Relaxed crystal structures

Cr3Ni12Zn (P4/mmm), relaxed in r2SCAN:
{"group": "P4/mmm", "cell": {"a": 3.526, "c": 14.116}, "sites": [["Cr", "1a", 0, 0, 0], ["Cr", "2g", 0, 0, 0.2504], ["Ni", "1c", 0.5, 0.5, 0], ["Ni", "1d", 0.5, 0.5, 0.5], ["Ni", "2h", 0.5, 0.5, 0.2506], ["Ni", "4i", 0, 0.5, 0.1257], ["Ni", "4i", 0, 0.5, 0.3746], ["Zn", "1b", 0, 0, 0.5]]}

Cr3Ni12Zn (P4/mmm), relaxed in PBEsol:
{"group": "P4/mmm", "cell": {"a": 3.495, "c": 13.988}, "sites": [["Cr", "1a", 0, 0, 0], ["Cr", "2g", 0, 0, 0.2515], ["Ni", "1c", 0.5, 0.5, 0], ["Ni", "1d", 0.5, 0.5, 0.5], ["Ni", "2h", 0.5, 0.5, 0.2486], ["Ni", "4i", 0, 0.5, 0.1254], ["Ni", "4i", 0, 0.5, 0.371], ["Zn", "1b", 0, 0, 0.5]]}

Y2Ni15Cu2 (R-3m), relaxed in r2SCAN:
{"group": "R-3m", "cell": {"a": 8.244, "c": 11.946}, "sites": [["Y", "6c", 0, 0, 0.3425], ["Ni", "9d", 0.5, 0, 0.5], ["Ni", "18f", 0.2943, 0, 0], ["Ni", "18h", 0.167, 0.833, 0.4879], ["Cu", "6c", 0, 0, 0.0987]]}

Sc3Ni2 (P-1), relaxed in r2SCAN:
{"group": "P-1", "cell": {"a": 6.754, "b": 6.562, "c": 6.909, "alpha": 71.88, "beta": 72.83, "gamma": 72.2}, "sites": [["Sc", "1a", 0, 0, 0], ["Sc", "2i", 0.205, 0.209, 0.211], ["Sc", "2i", 0.6062, 0.8341, 0.3435], ["Sc", "2i", 0.3431, 0.6057, 0.8263], ["Sc", "2i", 0.8331, 0.338, 0.6047], ["Ni", "2i", 0.5844, 0.1522, 0.9565], ["Ni", "2i", 0.954, 0.5873, 0.1511], ["Ni", "2i", 0.1543, 0.9575, 0.584]]}

Cr3Ni12Zn (P4/mmm), relaxed in r2SCAN:
{"group": "P4/mmm", "cell": {"a": 4.968, "c": 7.143}, "sites": [["Zn", "1a", 0, 0, 0], ["Cr", "1c", 0.5, 0.5, 0], ["Cr", "2e", 0, 0.5, 0.5], ["Ni", "2f", 0, 0.5, 0], ["Ni", "1b", 0, 0, 0.5], ["Ni", "1d", 0.5, 0.5, 0.5], ["Ni", "8r", 0.2506, 0.2506, 0.2512]]}
